Relaxed crystal structures

Ca2TaTe4 (Immm), relaxed in r2SCAN:
{"group": "Immm", "cell": {"a": 4.18, "b": 7.421, "c": 13.928}, "sites": [["Ca", "4i", 0, 0, 0.3584], ["Ta", "2b", 0, 0.5, 0.5], ["Te", "4g", 0, 0.2641, 0], ["Te", "4j", 0.5, 0, 0.1967]]}

Ca2TaTe4 (Pbam), relaxed in r2SCAN:
{"group": "Pbam", "cell": {"a": 7.868, "b": 13.398, "c": 8.23}, "sites": [["Ta", "4e", 0, 0, 0.2112], ["Ca", "4g", 0.1004, 0.3118, 0], ["Ca", "4h", 0.0826, 0.3376, 0.5], ["Te", "4g", 0.2576, 0.0512, 0], ["Te", "4h", 0.2185, 0.045, 0.5], ["Te", "8i", 0.3854, 0.3027, 0.2543]]}

Ca2TaTe4 (Cm), relaxed in r2SCAN:
{"group": "Cm", "cell": {"a": 6.365, "b": 18.927, "c": 37.193, "beta": 90.56}, "sites": [["Ca", "4b", 0, 0.32, 0], ["Te", "4b", 0.4986, 0.3396, 0.001], ["Ca", "2a", 0.5033, 0, 0.0938], ["Ca", "4b", 0.5029, 0.3362, 0.086], ["Te", "2a", 0.0031, 0, 0.089], ["Te", "4b", 0.0029, 0.3352, 0.0852], ["Ca", "2a", 0.008, 0, 0.1735], ["Ca", "4b", 0.008, 0.3327, 0.173], ["Te", "2a", 0.5081, 0, 0.176], ["Te", "4b", 0.508, 0.3327, 0.1729], ["Ca", "2a", 0.513, 0, 0.261], ["Ca", "4b", 0.5131, 0.3333, 0.2593], ["Te", "2a", 0.013, 0, 0.2598], ["Te", "4b", 0.0131, 0.3333, 0.2592], ["Ca", "2a", 0.0178, 0, 0.3454], ["Ca", "4b", 0.0182, 0.3331, 0.3451], ["Te", "2a", 0.5178, 0, 0.3463], ["Te", "4b", 0.5182, 0.3334, 0.3456], ["Ca", "2a", 0.5223, 0, 0.4324], ["Ca", "4b", 0.5236, 0.3334, 0.4323], ["Te", "2a", 0.0223, 0, 0.4312], ["Te", "4b", 0.0235, 0.3333, 0.431], ["Ca", "2a", 0.0234, 0, 0.5155], ["Ca", "4b", 0.0284, 0.3331, 0.5152], ["Te", "2a", 0.5249, 0, 0.5188], ["Te", "4b", 0.5292, 0.3336, 0.5188], ["Te", "2a", 0.8618, 0, 0.615], ["Te", "4b", 0.8386, 0.2013, 0.6235], ["Te", "4b", 0.8569, 0.4026, 0.6164], ["Ta", "2a", 0.1926, 0, 0.6668], ["Ta", "4b", 0.6877, 0.0864, 0.6668], ["Ta", "4b", 0.6836, 0.3186, 0.6673], ["Te", "2a", 0.5157, 0, 0.7184], ["Te", "4b", 0.5321, 0.2005, 0.7108], ["Te", "4b", 0.5173, 0.4044, 0.7175], ["Te", "2a", 0.8507, 0, 0.8082], ["Te", "4b", 0.8273, 0.2012, 0.8183], ["Te", "4b", 0.8493, 0.4027, 0.8104], ["Ta", "2a", 0.1791, 0, 0.8594], ["Ta", "4b", 0.6809, 0.0835, 0.861], ["Ta", "4b", 0.6711, 0.32, 0.8614], ["Te", "2a", 0.5001, 0, 0.9131], ["Te", "4b", 0.523, 0.2, 0.9049], ["Te", "4b", 0.5079, 0.406, 0.9112]]}

Ca2TaTe4 (P2/m), relaxed in r2SCAN:
{"group": "P2/m", "cell": {"a": 6.418, "b": 57.674, "c": 6.498, "beta": 90.05}, "sites": [["Ta", "1d", 0.5, 0, 0], ["Te", "2m", 0.8299, 0, 0.2796], ["Ta", "2i", 0, 0.0303, 0], ["Te", "4o", 0.327, 0.0319, 0.2843], ["Ta", "2j", 0.5, 0.0596, 0], ["Te", "4o", 0.8429, 0.0669, 0.2456], ["Ta", "2i", 0, 0.1077, 0], ["Te", "4o", 0.3413, 0.0985, 0.2421], ["Ta", "2j", 0.5, 0.1361, 0], ["Te", "4o", 0.8034, 0.1329, 0.3084], ["Ta", "2i", 0, 0.1551, 0], ["Te", "4o", 0.3119, 0.1698, 0.241], ["Te", "4o", 0.7547, 0.2233, 0.2505], ["Ca", "4o", 0.2526, 0.2261, 0.2486], ["Ca", "4o", 0.7516, 0.2788, 0.2499], ["Te", "4o", 0.2516, 0.2801, 0.2501], ["Te", "4o", 0.7504, 0.3346, 0.25], ["Ca", "4o", 0.2504, 0.3349, 0.25], ["Ca", "4o", 0.7501, 0.3897, 0.25], ["Te", "4o", 0.2501, 0.3899, 0.25], ["Te", "4o", 0.75, 0.4449, 0.25], ["Ca", "4o", 0.25, 0.4449, 0.25], ["Ca", "2n", 0.75, 0.5, 0.25], ["Te", "2n", 0.25, 0.5, 0.25]]}

Ca2TaTe4 (P-1), relaxed in r2SCAN:
{"group": "P-1", "cell": {"a": 6.403, "b": 52.345, "c": 7.856, "alpha": 87.16, "beta": 66.37, "gamma": 89.43}, "sites": [["Ta", "1a", 0, 0, 0], ["Ta", "2i", 0.4634, 0.0309, 0.0466], ["Ta", "2i", 0.9283, 0.0632, 0.093], ["Ta", "2i", 0.4154, 0.112, 0.189], ["Ta", "2i", 0.8764, 0.142, 0.2457], ["Ta", "2i", 0.3463, 0.1657, 0.2834], ["Te", "2i", 0.1992, 0.9904, 0.2569], ["Te", "2i", 0.6702, 0.024, 0.3039], ["Te", "2i", 0.2649, 0.0429, 0.7957], ["Te", "2i", 0.1737, 0.0627, 0.3216], ["Te", "2i", 0.6999, 0.0788, 0.8845], ["Te", "2i", 0.6439, 0.0942, 0.3969], ["Te", "2i", 0.1739, 0.1114, 0.9614], ["Te", "2i", 0.067, 0.1284, 0.5044], ["Te", "2i", 0.6949, 0.1524, 0.9728], ["Te", "2i", 0.5477, 0.1627, 0.546], ["Te", "2i", 0.1312, 0.1856, 0.067], ["Te", "2i", 0.2995, 0.2165, 0.4201], ["Ca", "2i", 0.8016, 0.2167, 0.4241], ["Te", "2i", 0.6284, 0.2417, 0.8043], ["Ca", "2i", 0.1261, 0.242, 0.8086], ["Te", "2i", 0.9205, 0.2691, 0.1891], ["Ca", "2i", 0.4249, 0.2695, 0.1807], ["Te", "2i", 0.2307, 0.2957, 0.5781], ["Ca", "2i", 0.7285, 0.2956, 0.5827], ["Te", "2i", 0.5297, 0.3238, 0.9678], ["Ca", "2i", 0.0305, 0.3235, 0.9664], ["Te", "2i", 0.8345, 0.3503, 0.3578], ["Ca", "2i", 0.3341, 0.3503, 0.3586], ["Te", "2i", 0.1366, 0.3778, 0.7466], ["Ca", "2i", 0.637, 0.3778, 0.746], ["Te", "2i", 0.4399, 0.4048, 0.1368], ["Ca", "2i", 0.9397, 0.4047, 0.1371], ["Te", "2i", 0.7427, 0.4321, 0.5258], ["Ca", "2i", 0.2428, 0.4321, 0.5257], ["Te", "2i", 0.0456, 0.4592, 0.9158], ["Ca", "2i", 0.5455, 0.4592, 0.916], ["Te", "2i", 0.3485, 0.4865, 0.3051], ["Ca", "2i", 0.8486, 0.4865, 0.3049]]}

Ca2TaTe4 (P-1), relaxed in r2SCAN:
{"group": "P-1", "cell": {"a": 6.405, "b": 52.968, "c": 7.874, "alpha": 93.67, "beta": 66.15, "gamma": 90.81}, "sites": [["Ta", "1a", 0, 0, 0], ["Ta", "2i", 0.4575, 0.0305, 0.0707], ["Ta", "2i", 0.9159, 0.0625, 0.1426], ["Ta", "2i", 0.3971, 0.111, 0.2716], ["Ta", "2i", 0.8558, 0.1412, 0.3446], ["Ta", "2i", 0.3252, 0.164, 0.4057], ["Te", "2i", 0.1996, 0.9907, 0.2496], ["Te", "2i", 0.6637, 0.024, 0.3233], ["Te", "2i", 0.2579, 0.0423, 0.8291], ["Te", "2i", 0.1612, 0.0624, 0.3694], ["Te", "2i", 0.6868, 0.0777, 0.9443], ["Te", "2i", 0.6258, 0.0943, 0.468], ["Te", "2i", 0.1558, 0.1097, 0.0422], ["Te", "2i", 0.0415, 0.1283, 0.5975], ["Te", "2i", 0.6717, 0.1498, 0.0805], ["Te", "2i", 0.5238, 0.1655, 0.6599], ["Te", "2i", 0.1179, 0.1811, 0.1857], ["Te", "2i", 0.2081, 0.217, 0.5572], ["Ca", "2i", 0.7278, 0.2182, 0.5188], ["Te", "2i", 0.8733, 0.2472, 0.1667], ["Ca", "2i", 0.3682, 0.2461, 0.1821], ["Te", "2i", 0.5842, 0.2696, 0.7856], ["Ca", "2i", 0.0841, 0.2712, 0.7867], ["Te", "2i", 0.2708, 0.2988, 0.403], ["Ca", "2i", 0.7718, 0.2988, 0.401], ["Te", "2i", 0.9748, 0.3254, 0.0115], ["Ca", "2i", 0.4747, 0.3248, 0.0116], ["Te", "2i", 0.6671, 0.3522, 0.6281], ["Ca", "2i", 0.1672, 0.3525, 0.628], ["Te", "2i", 0.3661, 0.3788, 0.2394], ["Ca", "2i", 0.866, 0.379, 0.2395], ["Te", "2i", 0.0614, 0.4061, 0.8538], ["Ca", "2i", 0.5612, 0.406, 0.8541], ["Te", "2i", 0.7587, 0.4327, 0.4666], ["Ca", "2i", 0.2589, 0.4327, 0.4662], ["Te", "2i", 0.4549, 0.4597, 0.0803], ["Ca", "2i", 0.9548, 0.4598, 0.0804], ["Te", "2i", 0.1519, 0.4865, 0.6931], ["Ca", "2i", 0.6519, 0.4865, 0.6931]]}

Ca2TaTe4 (Immm), relaxed in r2SCAN:
{"group": "Immm", "cell": {"a": 9.209, "b": 12.433, "c": 8.324}, "sites": [["Ta", "4i", 0, 0, 0.2258], ["Te", "4e", 0.2272, 0, 0], ["Te", "4f", 0.2996, 0.5, 0], ["Te", "8l", 0, 0.2317, 0.2469], ["Ca", "8n", 0.2512, 0.2551, 0]]}

Ca2TaTe4 (P1), relaxed in r2SCAN:
{"group": "P1", "cell": {"a": 6.406, "b": 52.342, "c": 7.864, "alpha": 87.8, "beta": 66.44, "gamma": 89.79}, "sites": [["Ta", "1a", 0.015, 0.9945, 0.9905], ["Ta", "1a", 0.5013, 0.0426, 0.0749], ["Ta", "1a", 0.9686, 0.0734, 0.123], ["Ta", "1a", 0.4343, 0.104, 0.172], ["Ta", "1a", 0.887, 0.1369, 0.2312], ["Ta", "1a", 0.3663, 0.1673, 0.28], ["Ta", "1a", 0.553, 0.9602, 0.9385], ["Ta", "1a", 0.081, 0.9301, 0.8918], ["Ta", "1a", 0.6141, 0.9002, 0.8441], ["Ta", "1a", 0.143, 0.8693, 0.7919], ["Ta", "1a", 0.6679, 0.8344, 0.7298], ["Te", "1a", 0.2606, 0.9939, 0.2127], ["Te", "1a", 0.7844, 0.0092, 0.7818], ["Te", "1a", 0.7267, 0.0266, 0.288], ["Te", "1a", 0.2637, 0.0426, 0.8435], ["Te", "1a", 0.1658, 0.0618, 0.3763], ["Te", "1a", 0.7644, 0.0812, 0.8641], ["Te", "1a", 0.636, 0.0949, 0.427], ["Te", "1a", 0.2255, 0.1148, 0.925], ["Te", "1a", 0.755, 0.9554, 0.1971], ["Te", "1a", 0.3477, 0.9738, 0.6939], ["Te", "1a", 0.2803, 0.9217, 0.1505], ["Te", "1a", 0.8845, 0.9408, 0.6336], ["Te", "1a", 0.4112, 0.9076, 0.5857], ["Te", "1a", 0.8111, 0.8881, 0.0968], ["Te", "1a", 0.1039, 0.1291, 0.4784], ["Te", "1a", 0.9359, 0.8731, 0.5391], ["Te", "1a", 0.6931, 0.1488, 0.9787], ["Te", "1a", 0.3499, 0.8543, 0.03], ["Te", "1a", 0.5792, 0.1644, 0.5243], ["Te", "1a", 0.4495, 0.8379, 0.4978], ["Te", "1a", 0.1412, 0.1846, 0.0696], ["Te", "1a", 0.9043, 0.8181, 0.933], ["Te", "1a", 0.3191, 0.2183, 0.4046], ["Te", "1a", 0.7243, 0.7835, 0.6049], ["Ca", "1a", 0.8216, 0.2185, 0.4098], ["Ca", "1a", 0.2223, 0.783, 0.5991], ["Te", "1a", 0.6453, 0.2425, 0.7945], ["Te", "1a", 0.3985, 0.7592, 0.2141], ["Ca", "1a", 0.1438, 0.2426, 0.7987], ["Ca", "1a", 0.8993, 0.7593, 0.2104], ["Te", "1a", 0.9382, 0.2705, 0.1777], ["Te", "1a", 0.1048, 0.7311, 0.8321], ["Ca", "1a", 0.4424, 0.2708, 0.1697], ["Ca", "1a", 0.601, 0.7309, 0.8393], ["Te", "1a", 0.2484, 0.2965, 0.5705], ["Te", "1a", 0.795, 0.7053, 0.4386], ["Ca", "1a", 0.7462, 0.2966, 0.575], ["Ca", "1a", 0.2972, 0.7051, 0.4341], ["Te", "1a", 0.5482, 0.325, 0.9606], ["Te", "1a", 0.4951, 0.6767, 0.0486], ["Ca", "1a", 0.049, 0.3247, 0.9592], ["Ca", "1a", 0.9942, 0.677, 0.0502], ["Te", "1a", 0.8533, 0.3512, 0.3531], ["Te", "1a", 0.19, 0.6505, 0.6561], ["Ca", "1a", 0.3528, 0.3513, 0.354], ["Ca", "1a", 0.6904, 0.6505, 0.6552], ["Te", "1a", 0.1561, 0.3788, 0.7431], ["Te", "1a", 0.8871, 0.6229, 0.2662], ["Ca", "1a", 0.6564, 0.3789, 0.7425], ["Ca", "1a", 0.3868, 0.6228, 0.2668], ["Te", "1a", 0.4597, 0.4057, 0.1355], ["Te", "1a", 0.5836, 0.596, 0.8737], ["Ca", "1a", 0.9595, 0.4057, 0.1358], ["Ca", "1a", 0.0837, 0.5961, 0.8734], ["Te", "1a", 0.7631, 0.4331, 0.5259], ["Te", "1a", 0.2801, 0.5686, 0.4833], ["Ca", "1a", 0.2632, 0.4331, 0.5258], ["Ca", "1a", 0.78, 0.5687, 0.4835], ["Te", "1a", 0.0664, 0.46, 0.9179], ["Te", "1a", 0.9767, 0.5417, 0.0913], ["Ca", "1a", 0.5663, 0.4601, 0.9181], ["Ca", "1a", 0.4769, 0.5417, 0.0911], ["Te", "1a", 0.3699, 0.4873, 0.3088], ["Te", "1a", 0.6733, 0.5144, 0.7005], ["Ca", "1a", 0.87, 0.4874, 0.3085], ["Ca", "1a", 0.1731, 0.5144, 0.7007]]}

Ca21Ta10Te41 (C2/m), no spin, relaxed in r2SCAN:
{"group": "C2/m", "cell": {"a": 6.374, "b": 18.888, "c": 37.523, "beta": 92.57}, "sites": [["Ca", "2a", 0, 0, 0], ["Ca", "4g", 0, 0.3333, 0], ["Ca", "4i", 0.0464, 0, 0.1712], ["Ca", "4i", 0.4275, 0, 0.7461], ["Ca", "4i", 0.4771, 0, 0.9149], ["Ca", "8j", 0.0225, 0.1667, 0.0851], ["Ca", "8j", 0.0449, 0.3334, 0.1714], ["Ca", "8j", 0.0668, 0.1669, 0.2537], ["Ta", "4i", 0.4563, 0, 0.4038], ["Ta", "8j", 0.0325, 0.3181, 0.5957], ["Ta", "8j", 0.0378, 0.0849, 0.5963], ["Te", "2b", 0, 0.5, 0], ["Te", "4g", 0, 0.1667, 0], ["Te", "4i", 0.023, 0, 0.0854], ["Te", "4i", 0.072, 0, 0.257], ["Te", "4i", 0.1522, 0, 0.4553], ["Te", "4i", 0.2306, 0, 0.648], ["Te", "4i", 0.4539, 0, 0.8298], ["Te", "8j", 0.0226, 0.3333, 0.0855], ["Te", "8j", 0.0447, 0.1667, 0.1702], ["Te", "8j", 0.067, 0.3336, 0.2572], ["Te", "8j", 0.132, 0.2001, 0.4472], ["Te", "8j", 0.1496, 0.4044, 0.454], ["Te", "8j", 0.2014, 0.201, 0.6391], ["Te", "8j", 0.2233, 0.4024, 0.6462]]}

Ca2TaTe4 (P2/m), relaxed in r2SCAN:
{"group": "P2/m", "cell": {"a": 6.489, "b": 6.598, "c": 41.46, "beta": 88.4}, "sites": [["Ca", "2m", 0.2433, 0, 0.0383], ["Ca", "2n", 0.7432, 0.5, 0.0383], ["Te", "2m", 0.7433, 0, 0.0381], ["Te", "2n", 0.2432, 0.5, 0.0381], ["Ca", "2m", 0.73, 0, 0.1143], ["Ca", "2n", 0.2295, 0.5, 0.1143], ["Te", "2m", 0.23, 0, 0.1147], ["Te", "2n", 0.7294, 0.5, 0.1146], ["Ca", "2m", 0.2171, 0, 0.1915], ["Ca", "2n", 0.7152, 0.5, 0.1915], ["Te", "2m", 0.7173, 0, 0.1905], ["Te", "2n", 0.2154, 0.5, 0.1905], ["Ca", "2m", 0.7045, 0, 0.2655], ["Ca", "2n", 0.2007, 0.5, 0.2655], ["Te", "2m", 0.2066, 0, 0.2682], ["Te", "2n", 0.699, 0.5, 0.2678], ["Te", "2m", 0.9543, 0, 0.3557], ["Te", "2n", 0.9658, 0.5, 0.3553], ["Te", "4o", 0.4601, 0.2496, 0.3679], ["Ta", "2m", 0.6886, 0, 0.4096], ["Ta", "2n", 0.6925, 0.5, 0.4087], ["Ta", "4o", 0.0729, 0.2469, 0.4062], ["Te", "2m", 0.3019, 0, 0.4478], ["Te", "2n", 0.3057, 0.5, 0.4466], ["Te", "4o", 0.803, 0.2516, 0.4598]]}

Ca2TaTe4 (P-1), relaxed in r2SCAN:
{"group": "P-1", "cell": {"a": 6.467, "b": 7.903, "c": 29.026, "alpha": 87.75, "beta": 84.26, "gamma": 65.71}, "sites": [["Ca", "2i", 0.0351, 0.0918, 0.33], ["Ca", "2i", 0.1415, 0.6966, 0.5257], ["Ca", "2i", 0.2679, 0.2841, 0.7226], ["Ca", "2i", 0.2994, 0.5067, 0.376], ["Ca", "2i", 0.4145, 0.1024, 0.5727], ["Ca", "2i", 0.4675, 0.3175, 0.2355], ["Ta", "2i", 0.1171, 0.1589, 0.1443], ["Ta", "2i", 0.1702, 0.0259, 0.026], ["Ta", "2i", 0.2913, 0.8947, 0.9148], ["Te", "2i", 0.0209, 0.6898, 0.7652], ["Te", "2i", 0.0843, 0.8996, 0.4278], ["Te", "2i", 0.1144, 0.8447, 0.1121], ["Te", "2i", 0.198, 0.4979, 0.6247], ["Te", "2i", 0.2359, 0.7091, 0.2784], ["Te", "2i", 0.2319, 0.3269, 0.0734], ["Te", "2i", 0.2386, 0.6883, 0.9889], ["Te", "2i", 0.3363, 0.5958, 0.8621], ["Te", "2i", 0.3542, 0.1812, 0.9541], ["Te", "2i", 0.3594, 0.3014, 0.4747], ["Te", "2i", 0.4646, 0.0355, 0.8259], ["Te", "2i", 0.4685, 0.8996, 0.6707]]}
